Relaxed surfaces of PdTe4 (Pmna)

Miller indices refer to the conventional cell with roughly a = 7.4 Å, b = 7.2 Å, c = 5.5 Å. A slab's termination, or an adsorbate's site, needn't be the most stable one. Unless it was free, the lattice is the bulk crystal's, which may come from another functional.

A (010) slab with H added as an adsorbate (HPd8Te32), relaxed in RPBE with the first 20 atoms held:
41
Lattice="5.4518 7.3576 0 -5.4518 7.3576 0 0 0 25.4775" pbc="T T F"
Te 0.99 3.679 4.243
Te -3.716 7.358 4.243
Te 1.735 7.358 4.243
Te 0.99 11.036 4.243
Te -1.363 1.839 4.856
Te -1.363 5.518 4.856
Te 4.089 5.518 4.856
Te -1.363 9.197 4.856
Pd 0 0 6.365
Pd -2.726 3.679 6.365
Pd 2.726 3.679 6.365
Pd 0 7.358 6.365
Te 1.363 1.839 7.874
Te -4.089 5.518 7.874
Te 1.363 5.518 7.874
Te 1.363 9.197 7.874
Te -0.99 3.679 8.488
Te -1.736 7.358 8.488
Te 3.716 7.358 8.488
Te -0.99 11.036 8.488
Te 1.288 3.695 13.76
Te -3.46 7.358 13.757
Te 2.055 7.358 13.766
Te 1.288 11.02 13.76
Te -1.143 5.526 14.276
Te -1.143 9.189 14.276
Te -0.994 1.831 14.44
Te -0.994 12.884 14.44
Pd 0.21 7.358 15.778
Pd -2.444 3.665 15.862
Pd -2.444 11.05 15.862
Pd -5.049 7.358 15.98
Te 1.353 5.393 17.303
Te 1.353 9.322 17.303
Te -3.641 5.537 17.439
Te -3.641 9.179 17.439
Te -0.722 3.579 17.966
Te -1.399 7.358 18.014
Te -0.722 11.136 17.966
Te 4.174 7.358 18.127
H 5.24 7.358 19.435

A (010) slab with H added as an adsorbate (HPd8Te32), relaxed in RPBE with the first 20 atoms held:
41
Lattice="5.4518 7.3576 0 -5.4518 7.3576 0 0 0 25.4775" pbc="T T F"
Te 0.99 3.679 4.243
Te -3.716 7.358 4.243
Te 1.735 7.358 4.243
Te 0.99 11.036 4.243
Te -1.363 1.839 4.856
Te -1.363 5.518 4.856
Te 4.089 5.518 4.856
Te -1.363 9.197 4.856
Pd 0 0 6.365
Pd -2.726 3.679 6.365
Pd 2.726 3.679 6.365
Pd 0 7.358 6.365
Te 1.363 1.839 7.874
Te -4.089 5.518 7.874
Te 1.363 5.518 7.874
Te 1.363 9.197 7.874
Te -0.99 3.679 8.488
Te -1.736 7.358 8.488
Te 3.716 7.358 8.488
Te -0.99 11.036 8.488
Te -3.854 7.47 13.939
Te 1.624 7.514 13.917
Te 0.854 11.134 13.938
Te 0.926 3.826 13.956
Te -1.473 5.648 14.426
Te -1.374 2.001 14.485
Te 3.896 5.675 14.618
Te -1.54 9.352 14.595
Pd -2.781 3.814 15.976
Pd -0.139 7.469 15.997
Pd 2.546 3.822 16.145
Pd 5.34 7.5 16.065
Te 1.442 9.222 17.428
Te -4.088 5.677 17.503
Te 1.2 1.957 17.623
Te 1.096 5.633 17.564
Te -1.076 3.817 18.149
Te -1.874 7.392 18.129
Te 3.634 7.661 18.197
Te -1.286 11.048 18.353
H 3.836 5.231 19.004
